Relaxed surfaces of Al2ScGa3 (P-3m1)

Miller indices refer to the conventional cell with roughly a = 5.7 Å, c = 7.2 Å. A slab's termination, or an adsorbate's site, needn't be the most stable one. Unless it was free, the lattice is the bulk crystal's, which may come from another functional.

A (20-21) slab (16 Al, 24 Ga and 8 Sc atoms), relaxed in RPBE:
48
Lattice="5.8186 0 0 2.9093 15.5696 0 0 0 22.1608" pbc="T T F"
Ga 5.819 1.564 7.321
Ga 4.334 9.517 7.285
Ga 7.304 9.517 7.284
Ga 5.819 12.318 7.252
Ga 1.509 4.591 7.484
Ga 4.312 4.591 7.483
Al 5.819 7.033 7.461
Sc 2.91 12.073 7.462
Al 4.381 14.743 7.538
Al 7.257 14.742 7.538
Al 2.909 7.057 7.636
Sc 2.909 1.884 7.695
Sc 5.818 3.461 9.746
Ga 5.819 8.65 9.748
Ga 4.395 11.399 9.791
Ga 7.243 11.399 9.789
Ga 1.409 0.846 9.892
Ga 4.411 0.846 9.892
Al 1.444 6.192 9.91
Al 4.374 6.191 9.911
Al 2.909 13.918 9.915
Al 5.819 13.884 9.887
Ga 2.909 3.685 10.003
Sc 2.91 8.876 10.077
Sc 5.817 10.402 12.083
Ga 2.909 0.023 12.158
Al 5.819 5.359 12.246
Al 4.354 13.086 12.249
Ga 1.408 2.862 12.269
Ga 4.41 2.862 12.269
Al 2.909 5.393 12.273
Al 7.284 13.086 12.251
Sc 5.819 0.247 12.415
Ga 1.484 7.878 12.371
Ga 4.333 7.878 12.37
Ga 2.909 10.627 12.413
Sc 2.91 1.824 14.466
Al 5.819 12.22 14.524
Al 1.471 4.535 14.622
Al 4.347 4.534 14.623
Sc 5.818 7.204 14.698
Al 2.909 12.245 14.699
Ga 4.416 14.687 14.678
Ga 7.219 14.686 14.677
Ga 5.818 2.144 14.84
Ga 2.909 6.959 14.909
Ga 4.394 9.76 14.876
Ga 7.242 9.76 14.876

A (20-21) slab with H added as an adsorbate (32 Al, 48 Ga, 1 H and 16 Sc atoms), relaxed in RPBE with the first 48 atoms held:
97
Lattice="11.6372 0 0 2.9093 15.5696 0 0 0 22.1608" pbc="T T F"
Ga 4.334 9.517 6.035
Ga 7.304 9.517 6.034
Ga 10.153 9.517 6.035
Ga 13.123 9.517 6.034
Ga 5.819 12.318 6.002
Ga 11.638 12.318 6.002
Ga 5.819 1.564 6.071
Ga 11.637 1.564 6.071
Ga 1.509 4.591 6.234
Ga 4.312 4.591 6.233
Ga 7.327 4.591 6.234
Ga 10.131 4.591 6.233
Al 5.819 7.033 6.211
Al 11.638 7.033 6.211
Sc 2.91 12.073 6.212
Sc 8.729 12.073 6.212
Al 4.381 14.743 6.288
Al 7.257 14.742 6.288
Al 10.2 14.743 6.288
Al 13.075 14.742 6.288
Sc 2.909 1.884 6.445
Sc 8.728 1.884 6.445
Al 2.909 7.057 6.386
Al 8.728 7.057 6.386
Sc 5.818 3.461 8.496
Sc 11.637 3.461 8.496
Ga 5.819 8.65 8.498
Ga 11.637 8.65 8.498
Ga 4.395 11.399 8.541
Ga 7.243 11.399 8.539
Ga 10.214 11.399 8.541
Ga 13.062 11.399 8.539
Ga 1.409 0.846 8.642
Ga 4.411 0.846 8.642
Ga 7.227 0.846 8.642
Ga 10.229 0.846 8.642
Al 5.819 13.884 8.637
Al 11.637 13.884 8.637
Al 1.444 6.192 8.66
Al 4.374 6.191 8.661
Al 7.263 6.192 8.66
Al 10.193 6.191 8.661
Al 2.909 13.918 8.665
Al 8.728 13.918 8.665
Ga 2.909 3.685 8.753
Ga 8.728 3.685 8.753
Sc 2.91 8.876 8.827
Sc 8.729 8.876 8.827
Sc 5.807 10.4 10.835
Sc 11.635 10.388 10.834
Ga 2.912 0.049 10.929
Ga 8.73 0.007 10.91
Ga 1.397 2.846 11.037
Ga 4.421 2.85 11.037
Ga 7.228 2.85 11.029
Ga 10.226 2.85 11.028
Al 2.909 5.346 11.037
Al 5.855 5.37 10.967
Al 8.728 5.427 11.033
Al 11.603 5.369 10.966
Al 4.36 13.093 11.01
Al 7.28 13.095 11.012
Al 10.175 13.084 11.008
Al 13.101 13.078 11.006
Ga 1.483 7.847 11.101
Ga 4.326 7.847 11.102
Ga 7.299 7.898 11.113
Ga 10.14 7.889 11.116
Sc 5.821 0.237 11.157
Sc 11.637 0.235 11.158
Ga 2.907 10.613 11.165
Ga 8.725 10.626 11.151
Sc 8.728 1.8 13.213
Sc 2.91 1.861 13.251
Al 1.374 4.533 13.339
Al 4.45 4.527 13.345
Al 5.822 12.218 13.293
Al 11.643 12.203 13.289
Al 7.311 4.516 13.388
Al 10.15 4.511 13.393
Sc 5.819 7.18 13.437
Sc 11.634 7.179 13.439
Al 2.915 12.243 13.443
Al 8.724 12.221 13.447
Ga 7.231 14.682 13.445
Ga 13.047 14.672 13.444
Ga 4.415 14.696 13.46
Ga 10.218 14.669 13.453
Ga 5.862 2.106 13.601
Ga 11.603 2.107 13.603
Ga 2.91 6.916 13.585
Ga 4.385 9.744 13.615
Ga 10.209 9.741 13.624
Ga 13.061 9.743 13.626
Ga 7.231 9.751 13.64
Ga 8.727 6.968 13.677
H 2.909 3.726 14.147

A (20-21) slab with H added as an adsorbate (32 Al, 48 Ga, 1 H and 16 Sc atoms), relaxed in RPBE with the first 48 atoms held:
97
Lattice="11.6372 0 0 2.9093 15.5696 0 0 0 22.1608" pbc="T T F"
Ga 4.334 9.517 6.035
Ga 7.304 9.517 6.034
Ga 10.153 9.517 6.035
Ga 13.123 9.517 6.034
Ga 5.819 12.318 6.002
Ga 11.638 12.318 6.002
Ga 5.819 1.564 6.071
Ga 11.637 1.564 6.071
Ga 1.509 4.591 6.234
Ga 4.312 4.591 6.233
Ga 7.327 4.591 6.234
Ga 10.131 4.591 6.233
Al 5.819 7.033 6.211
Al 11.638 7.033 6.211
Sc 2.91 12.073 6.212
Sc 8.729 12.073 6.212
Al 4.381 14.743 6.288
Al 7.257 14.742 6.288
Al 10.2 14.743 6.288
Al 13.075 14.742 6.288
Sc 2.909 1.884 6.445
Sc 8.728 1.884 6.445
Al 2.909 7.057 6.386
Al 8.728 7.057 6.386
Sc 5.818 3.461 8.496
Sc 11.637 3.461 8.496
Ga 5.819 8.65 8.498
Ga 11.637 8.65 8.498
Ga 4.395 11.399 8.541
Ga 7.243 11.399 8.539
Ga 10.214 11.399 8.541
Ga 13.062 11.399 8.539
Ga 1.409 0.846 8.642
Ga 4.411 0.846 8.642
Ga 7.227 0.846 8.642
Ga 10.229 0.846 8.642
Al 5.819 13.884 8.637
Al 11.637 13.884 8.637
Al 1.444 6.192 8.66
Al 4.374 6.191 8.661
Al 7.263 6.192 8.66
Al 10.193 6.191 8.661
Al 2.909 13.918 8.665
Al 8.728 13.918 8.665
Ga 2.909 3.685 8.753
Ga 8.728 3.685 8.753
Sc 2.91 8.876 8.827
Sc 8.729 8.876 8.827
Sc 5.805 10.399 10.832
Sc 11.609 10.414 10.83
Ga 2.915 0.011 10.925
Ga 8.741 0.009 10.918
Ga 4.411 2.805 10.98
Ga 7.243 2.834 11.007
Ga 1.427 2.861 11.019
Ga 10.255 2.854 11.015
Al 5.832 5.329 11.024
Al 2.938 5.404 11.049
Al 8.757 5.385 11.012
Al 11.672 5.361 11.005
Al 4.351 13.083 11.011
Al 7.285 13.085 11.005
Al 10.17 13.093 11.005
Al 13.106 13.087 11.007
Ga 7.26 7.844 11.108
Ga 4.305 7.884 11.145
Ga 10.123 7.884 11.124
Ga 13.065 7.883 11.077
Sc 5.829 0.241 11.17
Sc 11.648 0.245 11.166
Ga 2.894 10.607 11.171
Ga 8.714 10.616 11.155
Sc 2.935 1.834 13.216
Sc 8.768 1.806 13.21
Al 7.366 4.505 13.339
Al 5.833 12.217 13.291
Al 11.632 12.236 13.29
Al 4.387 4.447 13.378
Al 10.195 4.529 13.381
Al 1.538 4.571 13.362
Sc 11.606 7.232 13.447
Al 8.732 12.236 13.442
Ga 7.24 14.673 13.444
Ga 13.067 14.665 13.441
Sc 5.784 7.152 13.483
Al 2.914 12.234 13.454
Ga 4.414 14.684 13.462
Ga 10.235 14.687 13.465
Ga 5.879 2.124 13.598
Ga 11.68 2.166 13.586
Ga 2.798 7.307 13.603
Ga 7.22 9.74 13.623
Ga 4.407 9.781 13.642
Ga 10.168 9.76 13.623
Ga 12.987 9.831 13.618
Ga 8.714 6.983 13.655
H 4.549 5.842 14.412

A (20-21) slab with H added as an adsorbate (32 Al, 48 Ga, 1 H and 16 Sc atoms), relaxed in RPBE with the first 48 atoms held:
97
Lattice="11.6372 0 0 2.9093 15.5696 0 0 0 22.1608" pbc="T T F"
Ga 4.334 9.517 6.035
Ga 7.304 9.517 6.034
Ga 10.153 9.517 6.035
Ga 13.123 9.517 6.034
Ga 5.819 12.318 6.002
Ga 11.638 12.318 6.002
Ga 5.819 1.564 6.071
Ga 11.637 1.564 6.071
Ga 1.509 4.591 6.234
Ga 4.312 4.591 6.233
Ga 7.327 4.591 6.234
Ga 10.131 4.591 6.233
Al 5.819 7.033 6.211
Al 11.638 7.033 6.211
Sc 2.91 12.073 6.212
Sc 8.729 12.073 6.212
Al 4.381 14.743 6.288
Al 7.257 14.742 6.288
Al 10.2 14.743 6.288
Al 13.075 14.742 6.288
Sc 2.909 1.884 6.445
Sc 8.728 1.884 6.445
Al 2.909 7.057 6.386
Al 8.728 7.057 6.386
Sc 5.818 3.461 8.496
Sc 11.637 3.461 8.496
Ga 5.819 8.65 8.498
Ga 11.637 8.65 8.498
Ga 4.395 11.399 8.541
Ga 7.243 11.399 8.539
Ga 10.214 11.399 8.541
Ga 13.062 11.399 8.539
Ga 1.409 0.846 8.642
Ga 4.411 0.846 8.642
Ga 7.227 0.846 8.642
Ga 10.229 0.846 8.642
Al 5.819 13.884 8.637
Al 11.637 13.884 8.637
Al 1.444 6.192 8.66
Al 4.374 6.191 8.661
Al 7.263 6.192 8.66
Al 10.193 6.191 8.661
Al 2.909 13.918 8.665
Al 8.728 13.918 8.665
Ga 2.909 3.685 8.753
Ga 8.728 3.685 8.753
Sc 2.91 8.876 8.827
Sc 8.729 8.876 8.827
Sc 11.623 10.412 10.84
Ga 2.915 0.034 10.932
Ga 8.736 0.053 10.921
Sc 5.807 10.387 10.879
Ga 1.411 2.846 11.022
Ga 4.429 2.879 11.029
Ga 7.227 2.864 11.023
Ga 10.248 2.859 11.029
Al 2.909 5.364 11.017
Al 5.831 5.385 11.005
Al 8.738 5.364 11.016
Al 11.654 5.364 10.997
Al 4.358 13.11 11.006
Al 7.286 13.114 11.026
Al 10.188 13.136 11.006
Al 13.102 13.101 11.008
Ga 4.35 7.821 11.082
Ga 1.515 7.895 11.136
Ga 7.349 7.895 11.144
Ga 10.178 7.854 11.076
Ga 2.885 10.65 11.148
Ga 8.746 10.687 11.074
Sc 5.824 0.27 11.168
Sc 11.64 0.25 11.153
Sc 8.732 1.849 13.223
Sc 2.925 1.858 13.223
Al 5.767 12.306 13.314
Al 11.623 12.255 13.29
Al 1.481 4.545 13.38
Al 10.192 4.52 13.377
Al 4.366 4.57 13.389
Al 7.284 4.563 13.375
Sc 11.639 7.219 13.439
Ga 7.157 9.952 13.44
Al 2.875 12.317 13.441
Al 8.733 12.305 13.447
Sc 5.836 7.312 13.481
Ga 4.162 9.745 13.527
Ga 10.125 9.739 13.519
Ga 7.235 14.72 13.461
Ga 10.226 14.727 13.474
Ga 13.036 14.723 13.452
Ga 4.403 14.766 13.483
Ga 11.657 2.133 13.634
Ga 5.83 2.175 13.615
Ga 8.776 6.9 13.624
Ga 2.913 6.978 13.651
Ga 12.949 9.83 13.68
H 6.848 8.762 14.633

A (20-21) slab (32 Al, 48 Ga and 16 Sc atoms), relaxed in RPBE with the first 48 atoms held:
96
Lattice="11.6372 0 0 2.9093 15.5696 0 0 0 22.1608" pbc="T T F"
Ga 4.334 9.517 6.035
Ga 7.304 9.517 6.034
Ga 10.153 9.517 6.035
Ga 13.123 9.517 6.034
Ga 5.819 12.318 6.002
Ga 11.638 12.318 6.002
Ga 5.819 1.564 6.071
Ga 11.637 1.564 6.071
Ga 1.509 4.591 6.234
Ga 4.312 4.591 6.233
Ga 7.327 4.591 6.234
Ga 10.131 4.591 6.233
Al 5.819 7.033 6.211
Al 11.638 7.033 6.211
Sc 2.91 12.073 6.212
Sc 8.729 12.073 6.212
Al 4.381 14.743 6.288
Al 7.257 14.742 6.288
Al 10.2 14.743 6.288
Al 13.075 14.742 6.288
Sc 2.909 1.884 6.445
Sc 8.728 1.884 6.445
Al 2.909 7.057 6.386
Al 8.728 7.057 6.386
Sc 5.818 3.461 8.496
Sc 11.637 3.461 8.496
Ga 5.819 8.65 8.498
Ga 11.637 8.65 8.498
Ga 4.395 11.399 8.541
Ga 7.243 11.399 8.539
Ga 10.214 11.399 8.541
Ga 13.062 11.399 8.539
Ga 1.409 0.846 8.642
Ga 4.411 0.846 8.642
Ga 7.227 0.846 8.642
Ga 10.229 0.846 8.642
Al 5.819 13.884 8.637
Al 11.637 13.884 8.637
Al 1.444 6.192 8.66
Al 4.374 6.191 8.661
Al 7.263 6.192 8.66
Al 10.193 6.191 8.661
Al 2.909 13.918 8.665
Al 8.728 13.918 8.665
Ga 2.909 3.685 8.753
Ga 8.728 3.685 8.753
Sc 2.91 8.876 8.827
Sc 8.729 8.876 8.827
Sc 5.811 10.402 10.832
Sc 11.629 10.401 10.832
Ga 2.911 0.027 10.913
Ga 8.729 0.028 10.913
Ga 1.404 2.855 11.022
Ga 4.412 2.857 11.022
Ga 7.222 2.856 11.022
Ga 10.233 2.857 11.023
Al 2.908 5.387 11.029
Al 5.818 5.361 10.999
Al 8.727 5.386 11.029
Al 11.639 5.36 10.999
Al 4.355 13.091 11.004
Al 7.284 13.09 11.004
Al 10.174 13.092 11.005
Al 13.102 13.089 11.003
Ga 1.477 7.876 11.115
Ga 4.321 7.875 11.12
Ga 7.297 7.875 11.115
Ga 10.141 7.874 11.122
Ga 2.906 10.624 11.149
Sc 5.819 0.248 11.166
Sc 11.637 0.247 11.167
Ga 8.725 10.625 11.151
Sc 2.909 1.827 13.216
Sc 8.726 1.828 13.216
Al 5.822 12.222 13.283
Al 11.642 12.222 13.283
Al 1.473 4.534 13.381
Al 4.348 4.531 13.385
Al 7.291 4.537 13.381
Al 10.167 4.531 13.386
Sc 5.813 7.205 13.448
Sc 11.637 7.204 13.449
Al 2.909 12.23 13.44
Al 8.728 12.237 13.441
Ga 4.407 14.682 13.446
Ga 7.227 14.679 13.436
Ga 10.228 14.684 13.449
Ga 13.048 14.678 13.434
Ga 5.822 2.145 13.603
Ga 11.641 2.146 13.6
Ga 4.388 9.761 13.619
Ga 7.236 9.761 13.627
Ga 10.207 9.759 13.618
Ga 13.054 9.76 13.628
Ga 2.908 6.968 13.672
Ga 8.727 6.97 13.672

A (20-21) slab with CO added as an adsorbate (32 Al, 1 C, 48 Ga, 1 O and 16 Sc atoms), relaxed in RPBE with the first 48 atoms held:
98
Lattice="11.6372 0 0 2.9093 15.5696 0 0 0 22.1608" pbc="T T F"
Ga 4.334 9.517 6.035
Ga 7.304 9.517 6.034
Ga 10.153 9.517 6.035
Ga 13.123 9.517 6.034
Ga 5.819 12.318 6.002
Ga 11.638 12.318 6.002
Ga 5.819 1.564 6.071
Ga 11.637 1.564 6.071
Ga 1.509 4.591 6.234
Ga 4.312 4.591 6.233
Ga 7.327 4.591 6.234
Ga 10.131 4.591 6.233
Al 5.819 7.033 6.211
Al 11.638 7.033 6.211
Sc 2.91 12.073 6.212
Sc 8.729 12.073 6.212
Al 4.381 14.743 6.288
Al 7.257 14.742 6.288
Al 10.2 14.743 6.288
Al 13.075 14.742 6.288
Sc 2.909 1.884 6.445
Sc 8.728 1.884 6.445
Al 2.909 7.057 6.386
Al 8.728 7.057 6.386
Sc 5.818 3.461 8.496
Sc 11.637 3.461 8.496
Ga 5.819 8.65 8.498
Ga 11.637 8.65 8.498
Ga 4.395 11.399 8.541
Ga 7.243 11.399 8.539
Ga 10.214 11.399 8.541
Ga 13.062 11.399 8.539
Ga 1.409 0.846 8.642
Ga 4.411 0.846 8.642
Ga 7.227 0.846 8.642
Ga 10.229 0.846 8.642
Al 5.819 13.884 8.637
Al 11.637 13.884 8.637
Al 1.444 6.192 8.66
Al 4.374 6.191 8.661
Al 7.263 6.192 8.66
Al 10.193 6.191 8.661
Al 2.909 13.918 8.665
Al 8.728 13.918 8.665
Ga 2.909 3.685 8.753
Ga 8.728 3.685 8.753
Sc 2.91 8.876 8.827
Sc 8.729 8.876 8.827
Sc 5.811 10.404 10.833
Sc 11.628 10.404 10.832
Ga 2.911 0.035 10.912
Ga 8.729 0.026 10.914
Ga 1.417 2.854 11.016
Ga 4.401 2.857 11.017
Ga 7.215 2.863 11.022
Ga 10.242 2.865 11.024
Al 2.908 5.4 11.026
Al 5.814 5.366 10.997
Al 8.725 5.378 11.026
Al 11.642 5.366 10.997
Al 4.354 13.096 11.006
Al 7.283 13.093 11.003
Al 10.174 13.096 11.002
Al 13.1 13.094 11.003
Ga 1.479 7.882 11.115
Ga 4.326 7.876 11.118
Ga 7.301 7.876 11.117
Ga 10.142 7.87 11.118
Ga 2.905 10.628 11.148
Ga 8.724 10.628 11.148
Sc 5.818 0.25 11.171
Sc 11.637 0.249 11.168
Sc 2.909 1.833 13.223
Sc 8.728 1.855 13.246
Al 5.821 12.224 13.285
Al 11.641 12.227 13.283
Al 1.473 4.54 13.38
Al 4.349 4.536 13.385
Al 10.173 4.547 13.381
Al 7.283 4.552 13.376
Sc 11.636 7.211 13.45
Al 2.906 12.235 13.44
Al 8.73 12.235 13.437
Ga 4.406 14.685 13.446
Ga 7.227 14.677 13.432
Ga 10.229 14.686 13.446
Ga 13.047 14.683 13.438
Sc 5.815 7.212 13.451
Ga 11.649 2.147 13.606
Ga 5.815 2.152 13.605
Ga 4.385 9.763 13.614
Ga 7.236 9.765 13.626
Ga 10.206 9.762 13.615
Ga 13.051 9.765 13.629
Ga 2.908 6.971 13.671
Ga 8.728 6.978 13.669
C 8.73 2.147 15.499
O 8.732 2.306 16.645
